Relaxed point defects in GeCuPS (Pca21)

Each is one defect in a periodic cell, named by the atoms that it adds and removes. Nearby atoms may have rearranged, and its site needn't be the most stable one. Unless it was free, the lattice is the bulk crystal's, which may come from another functional.

One S vacancy (Cu16Ge16P16S15, charge -2), relaxed in r2SCAN:
63
Lattice="6.4961 -7.4935 0 -6.4961 -7.4935 0 0 0 -12.3085" pbc="T T T"
Ge -4.777 -6.544 -12.307
Cu -1.622 -12.221 -12.198
Cu 1.626 -10.25 -12.184
Ge -1.502 -8.412 -12.247
Ge 1.729 -6.517 -12.238
Cu 1.625 -2.744 -12.205
Cu -1.622 -4.708 -12.116
P 4.862 -8.445 -9.953
S -1.648 -12.12 -9.916
S 1.522 -10.297 -9.878
P -1.669 -8.515 -9.888
P -4.923 -6.447 -9.949
P 1.654 -6.428 -9.891
S 1.557 -2.8 -9.918
S -1.652 -4.621 -9.815
Cu 3.7 -10.244 -9.506
Ge -2.709 -6.503 -9.182
Ge 0.573 -0.95 -9.155
Cu 0.492 -12.203 -9.106
Cu -2.769 -10.279 -9.126
Ge 0.585 -8.386 -9.14
Ge 3.875 -6.468 -9.113
Cu 0.547 -4.684 -9.094
S -2.87 -10.691 -6.886
P -2.763 -6.436 -6.858
S 0.644 -12.058 -6.808
P 0.551 -8.429 -6.794
P 3.982 -6.523 -6.798
S 0.523 -4.628 -6.786
P 0.393 -1.051 -6.807
Ge 4.464 -8.863 -6.33
Ge -1.864 -8.676 -6.339
Ge -5.005 -6.557 -6.194
Ge 1.673 -6.485 -6.203
Cu -1.491 -12.241 -5.962
Cu 1.577 -2.727 -5.998
Cu 1.543 -10.192 -5.925
Cu -1.447 -5.059 -5.854
P -1.556 -8.481 -3.948
P 4.89 -8.524 -3.919
P -4.833 -6.46 -3.83
P 1.644 -6.443 -3.827
S -1.541 -12.118 -3.697
S 1.715 -10.316 -3.698
S -1.57 -4.61 -3.697
S 1.684 -2.824 -3.702
Ge -0.575 -14.054 -3.131
Ge -3.742 -8.438 -3.126
Ge 2.722 -8.399 -3.091
Ge -0.59 -6.547 -3.076
Cu -0.516 -10.192 -2.968
Cu -3.738 -4.739 -2.954
Cu 2.763 -4.73 -2.969
Cu -0.514 -2.701 -2.958
P -0.514 -13.943 -0.74
P -3.738 -8.512 -0.725
P 2.723 -8.501 -0.705
S -0.556 -10.309 -0.649
P -0.485 -6.431 -0.623
S -3.793 -4.633 -0.631
S 2.697 -4.625 -0.644
S -0.568 -2.835 -0.648
Ge 4.97 -8.424 -0.003

One P vacancy (Cu16Ge16P15S16, charge -3), relaxed in r2SCAN:
63
Lattice="6.4961 -7.4935 0 -6.4961 -7.4935 0 0 0 -12.3085" pbc="T T T"
Ge -1.588 -8.474 -12.263
Ge 4.961 -8.415 -12.278
Cu -1.652 -12.263 -12.23
Cu 1.629 -10.291 -12.184
Cu -1.643 -4.709 -12.17
Cu 1.633 -2.746 -12.152
Ge -4.773 -6.469 -11.889
P 1.593 -6.47 -9.957
S -1.692 -12.194 -9.928
S 1.552 -10.361 -9.883
P 4.893 -8.575 -9.936
P -1.738 -8.435 -9.921
S -1.618 -4.65 -9.877
S 1.574 -2.829 -9.867
Ge -5.702 -8.182 -9.396
Ge -3.065 -6.398 -9.406
Ge 0.51 -8.456 -9.283
Ge 3.829 -6.623 -9.277
Cu -2.731 -10.282 -9.16
Cu 3.751 -10.303 -9.137
Cu 0.518 -4.732 -9.122
Cu 0.226 -11.909 -8.92
P 0.522 -8.545 -6.889
P -2.711 -6.487 -6.915
P 3.795 -6.496 -6.888
P 0.509 -1.069 -6.933
S 0.629 -12.198 -6.762
S -2.66 -10.37 -6.803
S 3.82 -10.372 -6.805
S 0.585 -4.662 -6.804
Ge 4.824 -8.482 -6.161
Ge -1.725 -8.432 -6.166
Ge 1.547 -6.566 -6.167
Ge -4.916 -6.657 -6.139
Cu -1.584 -12.261 -6.046
Cu 1.639 -10.26 -6.033
Cu -1.603 -4.766 -6.038
Cu 1.635 -2.767 -6.035
P -1.575 -8.546 -3.8
P 4.916 -8.546 -3.812
P -4.829 -6.482 -3.789
P 1.678 -6.47 -3.801
S -1.544 -12.162 -3.745
S 1.695 -10.346 -3.74
S -1.536 -4.665 -3.728
S 1.711 -2.837 -3.729
Ge 2.698 -8.465 -3.062
Ge -0.555 -6.554 -3.054
Ge -0.566 -14.055 -3.037
Ge -3.79 -8.45 -3.005
Cu -3.726 -4.741 -2.964
Cu 2.773 -4.733 -2.96
Cu -0.471 -2.769 -2.953
Cu -0.476 -10.273 -2.948
P -0.467 -13.976 -0.705
P 2.704 -8.541 -0.691
P -3.82 -8.445 -0.658
P -0.553 -6.464 -0.675
S -3.806 -4.647 -0.677
S 2.659 -4.624 -0.653
S -0.572 -10.351 -0.639
S -0.562 -2.821 -0.649
Ge 1.702 -6.541 -0.004

One P vacancy (Cu16Ge16P15S16, charge -1), relaxed in r2SCAN:
63
Lattice="6.4961 -7.4935 0 -6.4961 -7.4935 0 0 0 -12.3085" pbc="T T T"
Ge -1.535 -8.469 -12.262
Ge -4.796 -6.553 -12.256
Cu -1.63 -12.219 -12.17
Cu 1.622 -10.27 -12.172
Cu -1.642 -4.74 -12.197
Cu 1.615 -2.782 -12.184
P 4.84 -8.534 -9.953
P 1.578 -6.466 -9.956
S -1.683 -12.103 -9.878
S 1.551 -10.334 -9.875
P -1.72 -8.429 -9.943
P -4.83 -6.448 -9.921
S -1.679 -4.619 -9.934
S 1.569 -2.827 -9.898
Ge 3.82 -6.523 -9.275
Ge 0.508 -8.461 -9.237
Cu 0.465 -4.717 -9.186
Ge 0.593 -0.922 -9.231
Cu 0.474 -12.24 -9.091
Cu 3.73 -10.272 -9.143
Cu -2.76 -10.233 -9.117
Ge -2.625 -6.416 -8.85
P 0.42 -8.547 -6.861
P 3.762 -6.458 -6.896
S 0.57 -4.678 -6.857
P 0.552 -1.04 -6.856
S 0.601 -12.239 -6.791
S -2.641 -10.321 -6.814
S 3.745 -10.335 -6.827
Ge 4.785 -8.436 -6.186
Ge -1.975 -8.2 -6.207
Ge -4.675 -6.632 -6.196
Ge 1.5 -6.609 -6.176
Cu 1.565 -10.307 -6.053
Cu 1.671 -2.815 -6.068
Cu -1.596 -12.217 -6.034
Cu -1.363 -4.281 -5.843
S 1.679 -10.371 -3.753
P -1.581 -8.578 -3.836
P 4.908 -8.559 -3.832
P -4.851 -6.517 -3.823
P 1.654 -6.477 -3.814
S -1.548 -12.174 -3.746
S -1.604 -4.712 -3.702
S 1.697 -2.86 -3.743
Ge -0.562 -14.066 -3.075
Ge 2.68 -8.48 -3.101
Ge -0.577 -6.614 -3.066
Cu -0.484 -10.301 -2.956
Ge -3.788 -8.462 -3.05
Cu 2.762 -4.745 -2.974
Cu -0.492 -2.803 -2.99
Cu -3.793 -4.784 -2.945
P -0.534 -13.951 -0.701
S -0.555 -10.354 -0.656
P -3.777 -8.533 -0.683
P 2.716 -8.543 -0.717
P -0.536 -6.474 -0.7
S 2.688 -4.648 -0.658
S -0.563 -2.854 -0.677
S -3.825 -4.654 -0.646
Ge 4.968 -8.457 -0.001
Ge 1.707 -6.549 0

One P vacancy (Cu16Ge16P15S16, charge -2, atomic moments summing to 0.8 μB), relaxed in r2SCAN:
63
Lattice="6.4961 -7.4935 0 -6.4961 -7.4935 0 0 0 -12.3085" pbc="T T T"
Ge -1.582 -8.478 -12.289
Ge 4.983 -8.415 -12.275
Cu -1.649 -12.262 -12.213
Cu 1.626 -10.29 -12.193
Cu -1.651 -4.7 -12.173
Cu 1.632 -2.749 -12.163
Ge -4.72 -6.446 -11.918
P 1.582 -6.47 -9.965
S -1.697 -12.179 -9.912
S 1.583 -10.342 -9.893
P 4.898 -8.557 -9.928
P -1.728 -8.469 -9.944
S -1.664 -4.684 -9.892
S 1.532 -2.835 -9.878
Ge -3.036 -6.486 -9.392
Ge 0.521 -8.454 -9.268
Ge -5.709 -8.198 -9.328
Ge 3.823 -6.61 -9.258
Cu -2.774 -10.281 -9.172
Cu 3.774 -10.314 -9.135
Cu 0.481 -4.727 -9.116
Cu 0.242 -11.869 -8.931
P 0.52 -8.549 -6.884
P -2.72 -6.482 -6.92
P 3.789 -6.489 -6.875
P 0.508 -1.079 -6.904
S 0.617 -12.197 -6.767
S -2.673 -10.37 -6.816
S 3.818 -10.363 -6.807
S 0.567 -4.663 -6.806
Ge -1.732 -8.442 -6.17
Ge 1.54 -6.566 -6.163
Ge 4.817 -8.473 -6.145
Ge -4.928 -6.648 -6.132
Cu -1.595 -12.249 -6.041
Cu 1.637 -10.267 -6.034
Cu -1.621 -4.754 -6.037
Cu 1.635 -2.783 -6.027
P -1.576 -8.55 -3.805
P 4.921 -8.54 -3.797
P -4.823 -6.477 -3.785
P 1.68 -6.464 -3.8
S -1.543 -12.162 -3.74
S 1.698 -10.341 -3.743
S -1.539 -4.663 -3.737
S 1.707 -2.847 -3.725
Ge 2.701 -8.461 -3.063
Ge -0.556 -6.554 -3.068
Ge -0.552 -14.044 -3.027
Cu -0.472 -10.275 -2.951
Ge -3.792 -8.456 -3.022
Cu -3.72 -4.733 -2.979
Cu 2.777 -4.733 -2.957
Cu -0.472 -2.773 -2.954
P -0.44 -13.964 -0.678
P 2.722 -8.536 -0.69
P -3.817 -8.448 -0.673
P -0.553 -6.464 -0.689
S -3.793 -4.629 -0.7
S -0.553 -2.827 -0.651
S -0.562 -10.359 -0.639
S 2.674 -4.627 -0.647
Ge 1.705 -6.543 -0.012

One Cu vacancy (Cu15Ge16P16S16, charge -1), loosely relaxed in r2SCAN:
63
Lattice="6.4961 -7.4935 0 -6.4961 -7.4935 0 0 0 -12.3085" pbc="T T T"
Ge 4.961 -8.455 -12.272
Ge -1.539 -8.45 -12.299
Ge -4.781 -6.525 -12.296
Ge 1.713 -6.539 -12.296
Cu -1.634 -12.222 -12.168
Cu 1.614 -2.765 -12.181
Cu 1.613 -10.253 -12.135
Cu -1.636 -4.733 -12.119
P -1.692 -8.531 -9.953
S -1.7 -12.164 -9.871
S 1.582 -10.324 -9.861
P 4.778 -8.627 -9.935
P -4.935 -6.456 -9.947
P 1.561 -6.465 -9.945
S 1.549 -2.841 -9.887
S -1.716 -4.616 -9.843
Ge 0.55 -8.494 -9.255
Ge -2.68 -6.503 -9.257
Ge 3.805 -6.582 -9.241
Ge 0.523 -0.966 -9.241
Cu 0.486 -12.197 -9.118
Cu -2.773 -10.275 -9.115
Cu 0.457 -4.733 -9.128
P 0.525 -8.536 -6.865
P 3.783 -6.463 -6.858
P -2.716 -6.444 -6.87
P 0.529 -1.03 -6.854
S 0.581 -12.104 -6.79
S -2.678 -10.351 -6.802
S 3.855 -10.337 -6.84
S 0.579 -4.635 -6.798
Ge -1.717 -8.44 -6.162
Ge -4.961 -6.526 -6.166
Ge 1.534 -6.542 -6.163
Ge 4.773 -8.475 -6.148
Cu -1.603 -12.226 -6.031
Cu 1.7 -10.229 -6.041
Cu -1.611 -4.712 -6.037
Cu 1.636 -2.76 -6.019
P -1.57 -8.523 -3.804
P 4.931 -8.52 -3.794
P -4.818 -6.451 -3.805
P 1.679 -6.456 -3.803
S -1.551 -12.145 -3.727
S 1.695 -10.333 -3.732
S -1.55 -4.647 -3.73
S 1.692 -2.845 -3.723
Ge -0.549 -14.023 -3.061
Ge 2.7 -8.452 -3.07
Ge -3.803 -8.449 -3.08
Ge -0.551 -6.525 -3.065
Cu -0.48 -10.257 -2.954
Cu -3.725 -4.722 -2.958
Cu 2.771 -4.727 -2.957
Cu -0.482 -2.765 -2.949
P -0.528 -13.948 -0.687
P -3.784 -8.526 -0.705
P 2.714 -8.536 -0.696
P -0.536 -6.442 -0.685
S -0.567 -10.341 -0.647
S -3.815 -4.623 -0.644
S 2.684 -4.633 -0.644
S -0.573 -2.856 -0.644

One Ge vacancy (Cu16Ge15P16S16, charge -4), loosely relaxed in r2SCAN:
63
Lattice="6.4961 -7.4935 0 -6.4961 -7.4935 0 0 0 -12.3085" pbc="T T T"
Cu -1.639 -12.319 -12.21
Cu 1.66 -10.339 -12.191
Cu -1.723 -4.706 -12.221
Cu 1.656 -2.61 -12.205
P -4.897 -6.507 -10.257
P -1.681 -8.509 -9.999
P 4.867 -8.524 -10.006
P 1.579 -6.46 -9.999
S -1.674 -12.148 -9.868
S 1.56 -10.358 -9.887
S -1.699 -4.674 -9.871
S 1.539 -2.828 -9.882
Ge 0.548 -8.467 -9.281
Ge 3.814 -6.555 -9.281
Ge -2.821 -6.542 -9.288
Ge 0.628 -0.848 -9.268
Cu 0.578 -12.347 -9.161
Cu -2.771 -10.253 -9.131
Cu 3.75 -10.251 -9.145
Cu 0.477 -4.737 -9.136
P 0.518 -8.526 -6.879
P -2.736 -6.475 -6.873
P 3.775 -6.477 -6.878
P 0.512 -1.037 -6.866
S 0.586 -12.17 -6.821
S -2.679 -10.344 -6.797
S 3.808 -10.347 -6.812
S 0.572 -4.661 -6.805
Ge 4.791 -8.459 -6.119
Ge -1.719 -8.435 -6.117
Ge -4.963 -6.572 -6.076
Ge 1.538 -6.556 -6.122
Cu -1.599 -12.244 -6.041
Cu 1.617 -10.26 -6.029
Cu -1.622 -4.739 -6.028
Cu 1.621 -2.766 -6.022
P -1.582 -8.522 -3.771
P 4.921 -8.52 -3.778
P 1.678 -6.461 -3.761
S -1.542 -12.161 -3.748
S 1.696 -10.351 -3.745
P -4.827 -6.466 -3.734
S -1.549 -4.66 -3.729
S 1.7 -2.826 -3.736
Ge 2.686 -8.478 -3.039
Ge -0.563 -6.53 -3.011
Ge -0.571 -14.029 -2.928
Cu -0.479 -10.267 -2.942
Ge -3.789 -8.463 -2.914
Cu 2.778 -4.712 -2.95
Cu -0.475 -2.766 -2.936
Cu -3.732 -4.731 -2.85
P 2.665 -8.571 -0.682
P -0.345 -13.994 -0.636
S -0.546 -10.392 -0.634
P -3.857 -8.232 -0.622
P -0.553 -6.453 -0.636
S -3.845 -4.685 -0.604
S 2.671 -4.53 -0.64
S -0.564 -2.82 -0.625
Ge -1.648 -8.514 -0.079
Ge 4.96 -8.358 -0.085
Ge 1.736 -6.499 -0.075

One Ge vacancy (Cu16Ge15P16S16, charge -3, atomic moments summing to 0.8 μB), relaxed in r2SCAN:
63
Lattice="6.4961 -7.4935 0 -6.4961 -7.4935 0 0 0 -12.3085" pbc="T T T"
Cu -1.612 -12.287 -12.204
Cu 1.665 -10.335 -12.211
Cu -1.693 -4.679 -12.198
Cu 1.674 -2.684 -12.202
P -4.909 -6.511 -10.222
P -1.687 -8.515 -9.986
P 4.868 -8.525 -9.992
P 1.575 -6.457 -9.984
S -1.674 -12.145 -9.871
S 1.559 -10.363 -9.891
S -1.716 -4.675 -9.868
S 1.532 -2.832 -9.879
Ge 0.546 -8.473 -9.281
Ge -2.829 -6.551 -9.275
Ge 3.817 -6.549 -9.271
Ge 0.625 -0.854 -9.251
Cu 0.571 -12.338 -9.142
Cu -2.776 -10.262 -9.129
Cu 3.742 -10.252 -9.14
Cu 0.468 -4.731 -9.13
P 0.518 -8.527 -6.884
P -2.731 -6.471 -6.871
P 3.772 -6.47 -6.873
P 0.518 -1.037 -6.857
S 0.577 -12.16 -6.809
S -2.687 -10.338 -6.798
S 3.806 -10.344 -6.811
S 0.559 -4.656 -6.806
Ge 4.791 -8.455 -6.13
Ge -1.719 -8.436 -6.123
Ge -4.96 -6.56 -6.091
Ge 1.53 -6.551 -6.134
Cu -1.609 -12.233 -6.04
Cu 1.618 -10.256 -6.03
Cu -1.625 -4.735 -6.025
Cu 1.62 -2.77 -6.024
P -1.593 -8.527 -3.773
P 4.916 -8.517 -3.783
P 1.673 -6.456 -3.773
S -1.552 -12.158 -3.746
S 1.688 -10.342 -3.746
P -4.829 -6.474 -3.743
S -1.567 -4.654 -3.728
S 1.688 -2.838 -3.739
Ge -0.574 -14.026 -2.951
Ge 2.682 -8.469 -3.049
Ge -0.571 -6.533 -3.039
Cu 2.776 -4.714 -2.954
Cu -0.481 -10.267 -2.948
Ge -3.8 -8.476 -2.921
Cu -3.725 -4.73 -2.854
Cu -0.474 -2.767 -2.945
P -0.335 -13.965 -0.655
P 2.7 -8.548 -0.68
P -0.564 -6.47 -0.665
S -0.524 -10.37 -0.639
P -3.865 -8.277 -0.625
S -3.812 -4.655 -0.626
S 2.692 -4.578 -0.64
S -0.556 -2.832 -0.636
Ge -1.655 -8.513 -0.059
Ge 5.005 -8.349 -0.059
Ge 1.724 -6.518 -0.049

One interstitial S atom (Cu16Ge16P16S17, charge -2), loosely relaxed in r2SCAN:
65
Lattice="6.4961 -7.4935 0 -6.4961 -7.4935 0 0 0 -12.3085" pbc="T T T"
Ge 1.713 -6.586 -12.256
Cu 1.876 -2.875 -12.3
Cu -1.549 -4.647 -12.171
Cu -1.57 -12.261 -12.133
Cu 1.544 -10.202 -12.144
Ge -0.766 -0.961 -11.855
P 3.89 -8.509 -10.5
Ge -5.561 -8.513 -10.11
P -4.691 -6.362 -10.075
P -1.633 -8.487 -9.971
S 1.883 -2.993 -9.965
P 1.45 -6.347 -9.92
S -1.666 -4.494 -9.879
S -1.652 -12.23 -9.85
S 1.383 -10.4 -9.844
Ge 3.686 -6.568 -9.257
Ge 0.556 -8.42 -9.241
Ge -2.553 -6.44 -9.245
Cu 0.484 -12.37 -9.103
Cu 3.576 -10.249 -9.115
Cu 0.472 -4.56 -9.114
Cu -2.534 -10.275 -9.034
S -0.465 -0.812 -8.393
P 0.527 -8.478 -6.871
P -2.712 -6.408 -6.857
S 0.551 -12.141 -6.811
S -2.667 -10.32 -6.759
S 3.776 -10.288 -6.784
P 3.734 -6.458 -6.839
S 0.54 -4.537 -6.822
P 0.455 -1.025 -6.552
Ge -1.702 -8.398 -6.152
Ge 1.493 -6.455 -6.167
Cu 1.597 -10.232 -6.054
Ge -4.958 -6.498 -6.089
Cu -1.624 -12.233 -6.013
Cu -1.63 -4.664 -6.036
Ge 4.665 -8.418 -5.879
Cu 1.663 -2.746 -5.948
P 1.637 -6.447 -3.853
S 1.623 -10.324 -3.79
P -1.577 -8.478 -3.808
S -1.546 -12.16 -3.71
P -4.837 -6.417 -3.743
S -1.589 -4.582 -3.738
S 1.684 -2.839 -3.668
P 4.696 -8.501 -3.57
Ge -3.798 -8.425 -3.093
Ge -0.561 -6.455 -3.107
Ge -0.588 -14.063 -3.008
Cu -0.52 -10.232 -2.974
Cu 2.77 -4.749 -2.994
Cu -3.775 -4.644 -2.978
Cu -0.523 -2.701 -2.942
Ge 2.426 -8.439 -2.779
P -0.377 -13.922 -0.654
S -0.572 -10.352 -0.668
P -3.702 -8.473 -0.732
P -0.502 -6.405 -0.725
S 2.806 -4.767 -0.7
S -3.689 -4.42 -0.702
S -0.363 -2.862 -0.647
P 2.907 -8.49 -0.316
Ge -4.574 -6.349 -0.112
Ge -1.47 -8.42 -0.029

One interstitial P atom (Cu16Ge16P17S16, charge +1), loosely relaxed in r2SCAN:
65
Lattice="6.4961 -7.4935 0 -6.4961 -7.4935 0 0 0 -12.3085" pbc="T T T"
Cu -1.641 -12.252 -12.206
Cu 1.622 -10.282 -12.244
Cu -1.63 -4.749 -12.181
Cu 1.612 -2.791 -12.192
S 1.593 -10.335 -9.968
P -1.65 -8.572 -9.967
P 4.826 -8.566 -9.978
P -4.882 -6.536 -9.98
P 1.593 -6.478 -9.969
S -1.724 -12.162 -9.929
S -1.675 -4.675 -9.886
S 1.558 -2.873 -9.91
Ge 0.593 -8.483 -9.259
Cu 0.418 -12.286 -9.199
Ge -2.628 -6.576 -9.217
Ge 3.811 -6.574 -9.247
Ge 0.553 -1.012 -9.241
Cu -2.783 -10.273 -9.116
Cu 3.74 -10.296 -9.133
Cu 0.49 -4.753 -9.132
P 1.748 -12.254 -7.281
S -0.096 -11.416 -7.091
P 0.633 -8.502 -6.871
P 3.766 -6.457 -6.873
P 0.528 -1.089 -6.869
S -2.836 -10.279 -6.808
S 3.938 -10.326 -6.813
P -2.536 -6.579 -6.834
S 0.579 -4.639 -6.837
Cu 1.765 -10.282 -6.051
Ge -1.609 -8.544 -6.138
Ge 4.826 -8.394 -6.128
Ge -4.777 -6.737 -6.11
Ge 1.541 -6.504 -6.141
Cu -1.556 -4.773 -6.007
Cu -1.832 -12.178 -5.935
Cu 1.556 -2.809 -5.945
S 1.719 -10.377 -3.754
P -1.537 -8.566 -3.791
P 4.946 -8.557 -3.799
P -4.786 -6.493 -3.781
P 1.688 -6.462 -3.793
S -1.541 -12.155 -3.712
S -1.534 -4.673 -3.728
S 1.697 -2.876 -3.696
Ge -0.542 -14.054 -3.09
Ge -3.771 -8.494 -3.069
Ge 2.708 -8.467 -3.112
Ge -0.54 -6.556 -3.075
Cu -0.44 -10.289 -2.963
Cu -3.701 -4.752 -2.97
Cu -0.474 -2.792 -2.95
Cu 2.781 -4.74 -2.949
P -0.516 -13.971 -0.72
S -0.553 -10.385 -0.664
P -3.761 -8.565 -0.698
P 2.724 -8.552 -0.743
P -0.521 -6.48 -0.705
S -3.791 -4.655 -0.666
S -0.558 -2.881 -0.653
S 2.688 -4.654 -0.647
Ge -1.507 -8.487 -0.009
Ge 4.969 -8.479 -0.026
Ge -4.764 -6.558 -0.036
Ge 1.723 -6.564 -0.02

One interstitial P atom (Cu16Ge16P17S16, charge +3), relaxed in r2SCAN:
65
Lattice="6.4961 -7.4935 0 -6.4961 -7.4935 0 0 0 -12.3085" pbc="T T T"
Ge 4.949 -8.477 -12.293
Cu -1.735 -4.731 -12.287
Cu -1.675 -12.251 -12.159
Cu 1.535 -10.313 -12.193
Cu 1.577 -2.817 -12.202
S -1.98 -4.581 -10.057
P -1.705 -8.54 -9.959
P -5.007 -6.442 -9.959
P 1.543 -6.437 -10.006
S -1.725 -12.126 -9.881
S 1.468 -10.303 -9.91
P 4.742 -8.527 -9.945
S 1.555 -2.756 -9.917
Cu 0.266 -4.535 -9.775
Ge -2.792 -6.587 -9.283
Ge 0.514 -8.422 -9.201
Ge 3.769 -6.503 -9.218
Ge 0.473 -0.927 -9.222
Cu 0.434 -12.179 -9.114
Cu -2.778 -10.274 -9.098
Cu 3.593 -10.253 -9.113
P -0.369 -5.492 -7.881
P -2.71 -6.519 -6.884
P 0.571 -1.059 -6.859
S 0.605 -12.161 -6.811
S -2.606 -10.385 -6.807
S 3.846 -10.373 -6.822
P 0.589 -8.624 -6.829
P 3.863 -6.487 -6.832
S 0.862 -4.691 -6.444
Ge -1.653 -8.495 -6.119
Ge 4.842 -8.49 -6.128
Ge -4.963 -6.549 -6.099
Cu -1.535 -12.253 -5.988
Cu 1.695 -10.346 -5.963
Ge 1.732 -6.792 -5.965
Cu -1.533 -4.767 -6.034
Cu 1.796 -2.652 -5.948
P -1.561 -8.579 -3.782
P 4.937 -8.566 -3.783
P -4.819 -6.486 -3.762
S -1.535 -4.682 -3.758
S -1.539 -12.16 -3.712
S 1.706 -10.415 -3.69
P 1.747 -6.543 -3.673
S 1.71 -2.888 -3.7
Ge -0.564 -14.051 -3.064
Ge -3.797 -8.483 -3.068
Ge -0.537 -6.59 -3.091
Ge 2.722 -8.559 -3.016
Cu -3.665 -4.779 -2.955
Cu -0.454 -2.8 -2.963
Cu -0.453 -10.293 -2.935
Cu 2.804 -4.753 -2.94
P -0.559 -13.971 -0.697
P -3.789 -8.566 -0.7
P 2.706 -8.59 -0.664
P -0.551 -6.478 -0.734
S -3.882 -4.653 -0.668
S -0.588 -2.88 -0.667
S -0.605 -10.389 -0.645
S 2.677 -4.643 -0.647
Ge 1.709 -6.564 -0.053
Ge -1.544 -8.475 -0.002
Ge -4.815 -6.586 0.001

One interstitial P atom (Cu16Ge16P17S16, charge -1), loosely relaxed in r2SCAN:
65
Lattice="6.4961 -7.4935 0 -6.4961 -7.4935 0 0 0 -12.3085" pbc="T T T"
Ge -1.623 -8.393 -12.303
Ge -4.91 -6.543 -12.301
Cu -1.723 -12.194 -12.189
Cu 1.485 -10.235 -12.188
Ge 1.626 -6.463 -12.244
Cu 1.508 -2.764 -12.183
S -0.412 -5.09 -10.339
P -2.407 -4.607 -10.177
P 4.823 -8.664 -9.955
P -1.693 -8.474 -9.952
P -5.104 -6.524 -9.954
S -1.673 -12.133 -9.904
S 1.425 -10.27 -9.895
P 1.832 -6.513 -9.879
S 1.781 -2.742 -9.904
Ge -2.915 -6.585 -9.253
Ge 0.522 -8.35 -9.227
Ge 4.004 -6.615 -9.228
Ge 0.53 -1.057 -9.242
Cu 0.462 -12.207 -9.105
Cu 3.586 -10.255 -9.077
Cu -2.613 -10.249 -9.036
Cu 1.174 -4.659 -8.827
P 0.494 -8.529 -6.864
P -2.759 -6.495 -6.867
P 3.813 -6.486 -6.868
P 0.503 -1.078 -6.855
S 0.56 -12.144 -6.809
S -2.699 -10.389 -6.772
S 3.788 -10.371 -6.815
S 0.579 -4.642 -6.709
Ge -4.995 -6.574 -6.162
Ge 1.554 -6.57 -6.155
Ge -1.757 -8.469 -6.142
Ge 4.759 -8.481 -6.136
Cu -1.638 -4.754 -6.061
Cu -1.603 -12.243 -6.018
Cu 1.619 -10.254 -6.04
Cu 1.632 -2.757 -5.962
S 1.628 -10.33 -3.76
P -1.627 -8.572 -3.811
P 4.879 -8.566 -3.795
P -4.898 -6.488 -3.821
P 1.633 -6.495 -3.805
S -1.602 -4.693 -3.76
S -1.602 -12.174 -3.731
S 1.653 -2.862 -3.693
Ge -0.622 -14.06 -3.06
Ge -3.85 -8.455 -3.073
Ge 2.649 -8.469 -3.061
Ge -0.604 -6.591 -3.092
Cu -3.797 -4.725 -3.084
Cu -0.534 -10.295 -2.966
Cu 2.72 -4.767 -2.97
Cu -0.532 -2.814 -2.976
S 2.381 -12.113 -0.815
P -0.639 -13.954 -0.694
S -0.685 -10.304 -0.662
P -3.871 -8.512 -0.702
P 2.596 -8.494 -0.687
P -0.613 -6.407 -0.735
S 2.614 -4.607 -0.667
S -0.659 -2.83 -0.688
Cu -1.943 -4.665 -0.162
Ge 4.851 -8.456 0

One interstitial P atom (Cu16Ge16P17S16, charge -3), loosely relaxed in r2SCAN:
65
Lattice="6.4961 -7.4935 0 -6.4961 -7.4935 0 0 0 -12.3085" pbc="T T T"
Ge 4.869 -8.542 -12.266
Ge -1.597 -8.354 -12.259
Ge 1.758 -6.686 -12.301
Cu -1.775 -12.197 -12.085
Cu -1.213 -4.587 -12.11
P 2.226 -12.204 -12.011
Cu 1.808 -2.84 -11.988
Cu 1.162 -10.219 -11.92
P -4.943 -6.471 -10.134
P -1.701 -8.456 -9.92
P 4.82 -8.542 -9.916
P 1.57 -6.44 -9.947
S -1.67 -4.608 -9.87
S -1.717 -12.125 -9.82
S 1.569 -2.833 -9.773
S 1.442 -10.279 -9.679
Ge -2.817 -6.477 -9.273
Ge 3.786 -6.548 -9.227
Ge 0.583 -0.876 -9.18
Cu 0.471 -12.34 -9.051
Cu 3.696 -10.257 -9.106
Cu -2.741 -10.216 -9.066
Ge 0.498 -8.366 -9.146
Cu 0.474 -4.717 -9.117
P -2.832 -6.475 -6.894
P 0.491 -1.038 -6.85
S 0.531 -12.193 -6.782
S 3.763 -10.387 -6.783
S -2.686 -10.324 -6.761
P 0.493 -8.511 -6.795
P 3.767 -6.497 -6.84
S 0.615 -4.655 -6.817
Ge 4.785 -8.505 -6.155
Cu -1.63 -12.233 -6.05
Cu 1.569 -10.299 -6.052
Ge -1.757 -8.382 -6.14
Ge 1.532 -6.552 -6.108
Cu -1.593 -4.786 -6.146
Cu 1.622 -2.761 -6.024
Ge -5.012 -6.581 -5.863
S -1.382 -4.641 -3.879
S -1.652 -12.141 -3.764
S 1.604 -10.372 -3.785
P 4.866 -8.553 -3.798
P -1.591 -8.522 -3.797
P 1.666 -6.532 -3.753
S 1.721 -2.84 -3.735
Cu -3.582 -4.672 -3.261
Ge -0.561 -6.542 -3.051
P -4.875 -6.436 -3.1
Ge -0.739 -14.025 -3.004
Cu -0.548 -10.307 -2.967
Ge 2.647 -8.555 -3.012
Cu 2.711 -4.764 -2.956
Cu -0.435 -2.728 -2.957
Ge -3.771 -8.497 -2.949
S -2.956 -4.076 -1.168
P -0.856 -13.995 -0.662
S -0.777 -10.315 -0.653
Ge -5.026 -6.564 -0.711
P -0.46 -6.448 -0.67
S 2.609 -4.702 -0.651
P 2.609 -8.801 -0.621
P -3.793 -8.558 -0.603
S -0.26 -2.659 -0.649
